Relaxed structures: amorphous SiO2/HfO2 with an oxide layer of 75% Nb and 25% In

Each slab has the added oxide between SiO2 below and HfO2 above. Learned potentials melted, quenched and relaxed it. DFT then relaxed only its middle, for up to 12 steps.

A slab (Hf24In2Nb6O114Si24), relaxed in r2SCAN:
170
Lattice="10.5 0 0 0 10.5 0 0 0 30" pbc="T T F"
O 8.124 0.929 5.36
O 7.974 6.078 5.504
O 0.269 1.223 5.632
O 9.106 3.44 5.56
O 7.489 8.835 5.577
O 5.513 0.102 5.673
Si 9.298 1.867 5.998
Si 7.098 10.354 6.021
O 2.879 0.58 6.172
O 4.642 2.486 6.265
Si 8.251 4.642 6.282
O 5.643 7.14 6.297
Si 7.268 7.373 6.257
O 1.047 9.253 6.436
O 6.774 4.021 6.482
O 4.247 4.987 6.519
Si 1.318 0.357 6.552
Si 4.408 0.924 6.556
O 2.831 7.26 6.616
Si 4.265 6.544 6.939
Si 5.257 3.793 6.951
Si 1.547 7.996 7.343
O 7.22 0.104 7.633
O 9.171 1.807 7.618
O 0.276 7.023 7.625
O 9.016 5.047 7.671
O 8.074 7.434 7.691
O 4.71 0.629 8.146
O 1.049 0.831 8.089
Si 9.333 6.546 8.245
O 5.75 8.758 8.45
O 5.366 3.629 8.564
O 4.401 6.579 8.561
Si 6.03 10.327 8.687
Si 10.263 1.562 8.77
O 2.059 8.61 8.75
O 2.837 3.448 9.123
O 0.215 3.065 9.166
Si 5.058 7.75 9.508
Si 4.367 3.146 9.756
O 9.308 6.618 9.867
Si 1.498 3.356 10.047
O 6.48 0.309 10.13
O 9.803 0.807 10.089
Si 2.554 8.508 10.244
O 4.098 8.867 10.252
O 3.986 1.694 10.488
O 1.153 4.747 10.837
O 5.86 7.141 10.752
O 2.595 6.996 10.891
O 9.291 8.988 10.95
O 5.1 3.871 11.024
O 1.566 9.343 11.135
O 1.626 2.287 11.253
Si 9.148 7.431 11.27
Si 9.519 0.013 11.463
Si 6.633 0.326 11.749
Si 3.049 1.77 11.848
Nb 1.507 6.065 12.043
O 8.179 0.591 12.113
O 10.398 6.933 12.229
O 7.877 7.186 12.2
Si 6.338 7.721 12.224
O 6.232 9.344 12.252
O 5.85 1.566 12.379
Si 5.264 3.104 12.489
O 0.115 0.104 12.655
O 2.814 0.431 12.684
Si 1.574 9.899 12.667
O 3.688 2.84 12.874
O 6.082 3.952 13.516
O 2.363 5.338 13.492
O 5.554 7.175 13.506
O 1.874 8.742 13.721
O 8.973 3.623 14.761
Si 2.442 5.515 15.147
In 6.886 3.497 15.299
O 0.52 1.712 15.408
O 3.977 5.753 15.538
O 1.439 6.765 15.457
Nb 5.407 7.214 15.464
O 6.856 8.774 15.476
O 7.127 1.309 15.638
O 6.936 5.8 15.616
O 4.001 8.425 15.572
O 1.528 4.333 15.821
Nb 2.03 8.803 15.761
O 0.32 9.572 15.795
Nb 10.289 3.375 15.94
Nb 7.386 10.244 16.505
O 2.426 10.428 16.638
Nb 0.633 0.652 17.013
O 6.024 3.51 17.107
O 9.401 4.833 17.211
O 9.261 7.543 17.346
O 9.705 2.323 17.446
In 0.493 6.309 17.395
Hf 7.695 6.324 17.353
O 5.931 7.322 17.43
O 1.826 7.937 17.538
O 9.099 10.272 17.483
O 1.709 2.015 17.938
O 6.435 9.995 18.053
O 0.982 4.795 18.901
O 7.385 5.073 18.93
O 0.71 10.08 18.905
Hf 5.827 3.434 18.988
Hf 9.118 3.495 19.073
O 3.969 4.557 19.066
O 3.929 7.305 19.138
Hf 9.345 8.893 19.055
O 3.825 9.764 19.064
Hf 5.555 8.554 19.291
Hf 2.467 3.166 19.362
O 4.429 2.075 19.482
O 7.535 2.513 19.464
O 7.717 7.713 19.509
Hf 2.278 8.456 19.456
O 0.196 7.443 19.589
O 10.334 2.399 20.152
Hf 3.989 0.495 20.618
Hf 4.017 5.882 20.601
Hf 0.541 0.658 20.694
Hf 0.701 5.778 20.673
Hf 7.327 6.027 20.731
O 2.297 1.746 20.772
O 9.257 4.951 20.855
O 2.291 7.011 20.933
O 5.667 7.103 20.855
O 9.481 9.761 20.907
O 5.835 4.564 21.013
O 5.59 9.773 20.988
O 2.286 4.465 21.108
O 2.228 9.759 21.107
O 0.528 0.441 22.75
O 4.028 0.448 22.746
O 7.528 0.448 22.748
O 0.532 5.691 22.754
O 4.029 5.7 22.751
O 7.527 5.701 22.754
O 0.53 3.165 22.944
O 4.029 3.173 22.947
O 7.532 3.175 22.942
O 0.528 8.415 22.935
O 4.029 8.422 22.949
O 7.528 8.422 22.947
Hf 2.279 4.287 23.236
Hf 5.78 4.291 23.232
Hf 9.282 4.289 23.235
Hf 2.277 9.535 23.228
Hf 5.778 9.539 23.234
Hf 9.279 9.538 23.229
Hf 0.528 1.698 24.335
Hf 4.027 1.7 24.332
Hf 7.529 1.704 24.331
Hf 0.529 6.953 24.333
Hf 4.028 6.95 24.338
Hf 7.528 6.954 24.338
O 2.277 0.406 24.7
O 5.776 0.41 24.703
O 9.277 0.408 24.702
O 2.281 5.658 24.708
O 5.777 5.66 24.706
O 9.279 5.66 24.707
O 2.276 2.847 24.764
O 9.279 2.85 24.761
O 5.781 2.851 24.756
O 2.273 8.1 24.759
O 5.779 8.102 24.766
O 9.282 8.102 24.758

A slab (Hf24In2Nb6O114Si24), relaxed in r2SCAN:
170
Lattice="10.5 0 0 0 10.5 0 0 0 30" pbc="T T F"
O 4.651 5.591 5.428
O 7.371 4.934 5.457
O 6.246 7.569 5.643
O 1.428 1.684 5.704
O 9.384 2.866 5.698
O 2.756 3.813 5.665
Si 6.162 5.963 5.946
O 9.777 0.232 5.968
O 4.251 1.66 6.13
Si 3.29 5.213 6.247
Si 10.389 1.69 6.272
O 6.855 2.518 6.308
Si 8.045 3.649 6.285
O 2.093 6.323 6.259
O 6.211 10.37 6.269
Si 2.782 2.344 6.353
O 8.3 8.687 6.417
O 0.492 8.458 6.606
Si 6.706 8.83 6.589
Si 5.757 1.38 6.744
Si 9.676 9.382 6.852
Si 1.117 7.121 7.298
O 6.214 5.723 7.551
O 8.59 4.231 7.725
O 3.717 4.89 7.777
O 10.267 6.33 7.784
O 10.495 1.789 7.904
O 2.528 2.356 7.971
O 6.161 8.542 8.086
O 5.701 1.542 8.356
O 9.468 9.701 8.422
O 0.676 4.146 8.588
Si 9.78 4.975 8.55
Si 5.046 5.304 8.583
O 2.06 7.514 8.569
Si 1.121 2.605 8.745
O 3.776 9.18 9.11
Si 5.104 8.259 9.268
O 5.575 4.027 9.445
O 4.77 6.662 9.428
Si 5.923 2.447 9.675
Si 2.342 8.661 9.678
O 1.154 9.767 9.742
Si 10.037 9.629 9.916
O 9.314 5.507 10.001
O 7.453 2.222 10.199
O 1.45 2.158 10.253
O 9.739 8.161 10.566
O 5.668 8.697 10.705
O 9.379 0.361 10.751
O 4.905 1.88 10.776
Si 9.117 6.732 11.04
Si 8.6 1.729 11.237
O 7.517 6.913 11.209
O 2.483 8.152 11.232
O 9.718 2.899 11.425
O 3.292 0.015 11.78
Si 6.507 7.972 11.859
Nb 1.026 2.761 12.022
Si 4.176 1.319 12.08
O 1.525 4.406 12.326
O 9.71 6.308 12.482
Si 2.612 9.215 12.473
O 7.281 9.262 12.482
O 3.135 2.436 12.621
O 8.032 1.518 12.727
O 5.657 7.24 13.002
O 1.173 9.689 13.076
O 5.31 0.932 13.178
Nb 6.961 0.156 13.667
O 3.573 8.702 13.672
O 0.644 1.943 13.776
In 3.304 4.187 13.768
O 7.916 4.852 13.841
O 3.349 6.149 13.777
Si 9.239 5.849 13.961
Si 4.378 7.326 14.015
O 5.275 3.806 14.354
Nb 0.226 0.081 14.515
O 8.933 10.041 14.463
O 10.332 4.774 14.56
O 8.964 7.065 14.928
Nb 6.879 3.937 15.104
O 6.391 9.707 15.082
O 2.32 3.383 15.404
O 5.008 7.266 15.532
O 7.453 2.151 15.594
Nb 0.531 3.361 15.575
In 8.036 8.62 15.838
O 0.939 9.902 15.924
O 9.954 1.686 16.007
O 6.887 5.059 16.553
Si 8.486 1.557 16.796
O 8.072 0.017 17.088
O 0.32 4.014 17.232
Nb 5.482 6.517 17.232
O 4.267 5.16 17.32
O 7.139 7.937 17.527
O 8.444 2.57 18.058
O 4.883 7.668 18.62
O 5.753 2.943 18.934
O 2.4 3.001 18.946
O 9.494 8.142 18.933
O 6.067 5.513 19.018
O 2.248 8.214 19.046
Hf 7.743 9.418 18.964
O 9.47 0.139 19.117
O 2.327 0.188 19.074
O 9.289 5.179 19.118
O 2.304 5.498 19.083
O 5.775 10.374 19.075
Hf 7.521 4.077 19.223
Hf 4.047 4.151 19.229
Hf 0.725 4.28 19.207
Hf 3.942 9.386 19.42
Hf 0.597 9.344 19.472
O 0.375 2.674 20.396
O 7.42 7.942 20.396
Hf 5.799 1.478 20.452
Hf 2.317 1.605 20.485
Hf 9.264 6.739 20.472
Hf 9.271 1.439 20.596
Hf 2.299 6.84 20.569
Hf 5.765 6.808 20.576
O 7.64 2.689 20.664
O 4.085 2.663 20.75
O 7.576 0.147 20.916
O 4.112 5.408 20.909
O 0.527 7.942 20.906
O 4.069 8.025 20.932
O 0.602 0.191 21.046
O 4.051 0.199 20.995
O 0.563 5.442 20.97
O 7.543 5.427 21.01
O 5.809 1.314 22.648
O 9.318 1.317 22.646
O 9.315 6.568 22.648
O 2.314 1.315 22.654
O 2.314 6.564 22.65
O 5.812 6.565 22.65
O 2.312 4.042 22.844
O 5.809 4.043 22.839
O 9.311 4.045 22.841
O 2.315 9.291 22.842
O 5.811 9.293 22.846
O 9.314 9.297 22.842
Hf 0.561 5.162 23.134
Hf 4.061 5.163 23.135
Hf 7.561 5.162 23.133
Hf 0.565 10.413 23.135
Hf 4.062 10.411 23.139
Hf 7.562 10.41 23.133
Hf 2.312 2.578 24.235
Hf 5.81 2.577 24.229
Hf 9.312 2.576 24.228
Hf 2.312 7.827 24.233
Hf 5.812 7.826 24.234
Hf 9.313 7.829 24.23
O 0.562 1.287 24.605
O 4.063 1.288 24.608
O 7.563 1.287 24.599
O 0.563 6.539 24.602
O 4.062 6.537 24.605
O 7.564 6.537 24.602
O 0.56 3.728 24.659
O 4.062 3.729 24.661
O 7.559 3.726 24.655
O 0.563 8.98 24.66
O 4.061 8.978 24.666
O 7.562 8.978 24.659

A slab (Hf24In2Nb6O114Si24), relaxed in r2SCAN:
170
Lattice="10.5 0 0 0 10.5 0 0 0 30" pbc="T T F"
O 0.847 8.879 5.356
O 0.932 1.259 5.572
O 0.265 6.257 5.683
O 2.784 7.264 5.698
Si 1.23 7.497 6.126
Si 0.783 10.255 6.207
O 1.045 3.868 6.277
O 8.918 4.305 6.345
O 5.348 8.243 6.308
O 4.71 5.647 6.436
Si 10.377 4.962 6.59
Si 4.135 7.156 6.555
Si 1.398 2.364 6.701
O 9.794 10.191 6.804
O 8.168 1.87 6.927
O 2.973 2.084 7.002
O 4.761 0.127 7.093
O 6.418 3.913 7.123
O 2.071 10.156 7.226
Si 7.937 3.423 7.3
O 7.31 9.97 7.308
Si 5.804 9.42 7.377
Si 8.584 0.428 7.551
Si 3.33 0.616 7.632
Si 5.347 4.935 7.752
O 1.03 7.616 7.756
O 0.608 2.029 8.082
O 3.703 7.353 8.114
O 10.328 5.417 8.152
O 4.253 4.157 8.661
O 5.888 6.121 8.774
O 8.192 3.64 8.874
Si 0.256 6.779 8.921
O 5.713 8.797 8.88
O 9.165 0.664 9.072
O 3.46 0.611 9.239
Si 4.938 7.411 9.171
Si 10.484 1.503 9.47
O 9.485 7.596 9.513
O 1.399 6.664 10.113
O 1.078 0.635 10.248
Si 3.888 3.784 10.199
O 2.723 2.689 10.44
O 10.085 2.726 10.425
Si 8.679 3.511 10.414
Si 2.603 1.082 10.506
O 4.137 7.443 10.566
Si 8.935 8.36 10.841
O 7.491 9.03 10.768
O 5.243 3.289 10.881
O 3.291 5.056 10.947
Si 2.795 6.567 10.96
O 8.989 4.954 11.075
O 7.67 2.712 11.384
O 10.024 9.397 11.468
Si 6.157 2.496 11.944
O 3.001 0.459 11.951
O 5.747 0.967 12.04
O 8.846 7.31 12.097
Si 8.634 5.756 12.425
In 6.56 9.692 12.436
O 2.605 6.987 12.487
O 7.115 5.469 12.862
O 5.988 3.205 13.412
Hf 10.131 9.632 13.369
O 9.598 5.476 13.694
O 1.564 9.009 13.66
O 8.239 10.393 13.662
Nb 2.423 0.618 13.771
O 0.584 0.859 13.77
Si 2.228 7.54 13.927
O 5.793 8.473 13.882
Si 6.459 4.6 14.076
O 3.336 2.119 14.366
O 5.219 5.496 14.633
O 1.247 6.473 14.607
O 9.67 8.088 14.694
Si 10.171 6.483 14.835
O 6.291 0.928 15.02
O 3.385 7.754 15.014
Si 7.854 0.53 15.138
O 3.265 10.295 15.225
O 7.527 4.373 15.257
Nb 5.363 7.287 15.257
O 8.776 1.831 15.386
Nb 4.653 1.485 15.79
O 7.041 7.163 16.041
O 8.19 9.932 16.247
O 9.614 6.23 16.307
Nb 8.688 3.394 16.456
Hf 8.65 8.035 16.646
O 4.967 2.974 16.681
Hf 3.001 8.916 16.934
O 10.388 3.623 17.039
O 4.759 7.659 17.052
O 4.711 0.2 17.162
O 1.561 7.718 17.357
O 1.487 10.396 17.398
O 7.613 2.915 17.818
O 9.235 8.27 18.517
O 6.963 5.676 18.704
O 1.916 2.106 18.771
In 5.775 3.744 18.759
O 1.736 5.328 18.774
O 4.484 5.485 18.802
O 6.59 8.739 18.774
O 9.855 1.769 18.889
O 3.78 9.062 18.866
Nb 0.805 0.461 19.009
O 9.721 5.415 18.974
Hf 0.572 7.06 19.024
O 4.85 1.913 19.146
Hf 0.537 3.743 19.096
Hf 5.406 10.479 19.109
Nb 5.712 7.038 19.179
O 0.957 9.07 19.558
O 7.224 0.335 19.998
O 7.265 3.59 20.337
Hf 3.112 5.375 20.337
Hf 8.364 8.862 20.3
Hf 8.456 1.913 20.377
Hf 3.241 2.117 20.401
Hf 8.323 5.402 20.368
O 1.97 0.446 20.609
O 1.976 7.087 20.57
O 7.142 7.162 20.62
Hf 2.733 8.992 20.558
O 1.954 3.704 20.667
O 4.552 7.182 20.739
O 9.645 0.075 20.793
O 9.767 3.629 20.805
O 9.69 7.238 20.832
O 4.442 0.033 20.866
O 4.474 3.777 20.859
O 3.34 1.926 22.487
O 8.587 1.924 22.483
O 3.335 5.418 22.489
O 8.584 5.418 22.491
O 3.338 8.917 22.49
O 8.587 8.915 22.489
O 0.613 1.92 22.683
O 5.864 1.919 22.679
O 0.61 5.419 22.692
O 5.862 5.418 22.686
O 0.613 8.917 22.686
O 5.863 8.918 22.683
Hf 4.751 0.169 22.973
Hf 10.001 0.169 22.97
Hf 4.747 3.668 22.971
Hf 9.998 3.669 22.976
Hf 4.748 7.166 22.973
Hf 9.998 7.168 22.979
Hf 2.085 1.919 24.071
Hf 7.335 1.919 24.067
Hf 2.084 5.417 24.075
Hf 7.333 5.417 24.074
Hf 2.084 8.917 24.074
Hf 7.333 8.917 24.072
O 3.378 0.171 24.442
O 8.627 0.171 24.437
O 3.376 3.668 24.445
O 8.627 3.667 24.447
O 3.375 7.168 24.444
O 8.625 7.168 24.449
O 0.938 0.17 24.497
O 6.188 0.17 24.497
O 0.935 3.667 24.503
O 6.185 3.667 24.497
O 0.935 7.17 24.506
O 6.185 7.169 24.499
